Relaxed structures: YSi on BAs(001)

The contact is strained to fit the semiconductor's face, in one or more orientations, and the learned potential PET-MAD chose the terminations. DFT then relaxed each cell, with the semiconductor's middle held.

A periodic cell with two interfaces (As61B54Si18Y24), relaxed in r2SCAN:
157
Lattice="6.769 0 0 0 10.1535 0 2.5877 4.2416 37.6752" pbc="T T T"
As 3.385 1.692 0.598
As 6.769 1.692 0.598
As 3.385 5.077 0.598
As 6.769 5.077 0.598
As 3.385 8.461 0.598
As 6.769 8.461 0.598
B 1.692 1.692 1.795
B 5.077 1.692 1.795
B 1.692 5.077 1.795
B 5.077 5.077 1.795
B 1.692 8.461 1.795
B 5.077 8.461 1.795
As 1.692 3.385 2.991
As 5.077 3.385 2.991
As 1.692 6.769 2.991
As 5.077 6.769 2.991
As 1.692 10.154 2.991
As 5.077 10.154 2.991
B 3.384 3.385 4.193
B 6.768 3.385 4.188
B 3.384 6.767 4.194
B 6.768 6.767 4.19
B 3.384 10.15 4.193
B 6.768 10.15 4.188
As 3.382 1.691 5.387
As 6.765 1.691 5.377
As 3.38 5.076 5.397
As 6.767 5.076 5.389
As 3.383 8.457 5.397
As 6.765 8.457 5.389
B 1.68 1.69 6.576
B 5.08 1.69 6.577
B 1.682 5.07 6.598
B 5.078 5.076 6.59
B 1.683 8.455 6.59
B 5.079 8.46 6.599
As 1.675 3.367 7.79
As 5.078 3.377 7.773
As 1.68 6.764 7.8
As 5.077 6.764 7.801
As 1.679 10.157 7.77
As 5.082 10.163 7.789
B 3.388 3.355 8.955
B 6.744 3.367 9.001
B 3.377 6.764 8.988
B 6.763 6.762 9.024
B 3.365 10.176 8.953
B 6.781 10.163 8.997
As 3.374 5.027 10.146
As 3.373 8.503 10.14
As 3.38 1.687 10.177
As 6.76 1.687 10.22
As 6.761 5.045 10.219
As 6.765 8.481 10.207
B 5.035 1.601 11.423
B 1.718 1.767 11.415
B 1.712 4.994 11.386
B 5.035 5.014 11.373
B 1.714 8.51 11.373
B 5.041 8.535 11.36
As 4.826 6.822 12.427
As 1.916 6.71 12.467
As 5.058 3.27 12.573
As 1.682 10.254 12.558
As 1.816 3.43 12.783
As 4.957 10.079 12.784
As 6.734 6.8 13.81
Y 6.762 1.696 14.267
Y 4.457 5.038 14.514
Y 2.337 8.524 14.534
Y 3.413 1.752 15.288
Y 1.159 4.995 15.578
Y 5.684 8.614 15.595
Si 1.2 10.337 16.506
Si 5.711 3.416 16.551
Si 3.451 6.838 16.591
Si 5.641 11.043 17.094
Si 3.419 4.069 17.151
Si 7.932 7.539 17.191
Y 3.437 9.342 18.227
Y 7.978 2.542 18.253
Y 5.71 5.907 18.253
Y 4.673 2.572 19.344
Y 2.415 5.949 19.328
Y 6.917 9.385 19.305
Si 6.948 4.332 20.425
Si 4.693 7.72 20.436
Si 2.428 11.091 20.45
Si 4.681 5.059 21.014
Si 2.42 8.428 21.032
Si 6.929 11.813 21.026
Y 2.433 3.449 22.098
Y 6.962 6.779 22.15
Y 4.701 10.171 22.145
Y 5.905 3.474 23.191
Y 3.661 6.774 23.225
Y 8.15 10.206 23.213
Si 5.965 8.541 24.337
Si 3.705 12.097 24.26
Si 8.232 5.243 24.361
Si 3.675 9.171 24.82
Si 8.134 12.72 24.796
Si 5.916 5.836 24.935
Y 5.891 11.022 25.952
Y 3.691 4.222 26.093
Y 8.153 7.629 26.089
Y 2.512 10.959 26.63
Y 7.287 4.235 27.017
Y 4.687 7.641 26.958
As 2.592 5.969 28.581
As 6.021 9.505 28.649
As 5.908 12.494 28.644
As 2.587 9.161 28.7
As 2.595 12.835 28.668
As 5.965 5.95 28.76
B 7.644 12.721 29.839
B 4.257 5.937 29.896
B 7.685 5.936 29.885
B 4.3 9.295 29.863
B 7.674 9.316 29.888
B 4.26 12.696 29.885
As 4.283 4.234 31.088
As 7.663 4.238 31.089
As 4.284 7.626 31.106
As 7.656 7.629 31.095
As 4.252 11.002 31.081
As 7.687 11.02 31.075
B 2.587 4.226 32.285
B 5.973 4.254 32.289
B 2.585 7.64 32.289
B 5.972 7.611 32.298
B 2.584 11.011 32.299
B 5.971 11.01 32.262
As 2.587 5.933 33.478
As 5.973 5.931 33.495
As 2.584 9.32 33.493
As 5.973 9.319 33.479
As 2.589 12.702 33.492
As 5.972 12.703 33.476
B 4.28 5.934 34.684
B 7.665 5.934 34.684
B 4.28 9.318 34.684
B 7.665 9.318 34.684
B 4.28 12.703 34.684
B 7.665 12.703 34.684
As 4.28 4.242 35.88
As 7.665 4.242 35.88
As 4.28 7.626 35.88
As 7.665 7.626 35.88
As 4.28 11.011 35.88
As 7.665 11.011 35.88
B 2.588 4.242 37.077
B 5.972 4.242 37.077
B 2.588 7.626 37.077
B 5.972 7.626 37.077
B 2.588 11.011 37.077
B 5.972 11.011 37.077
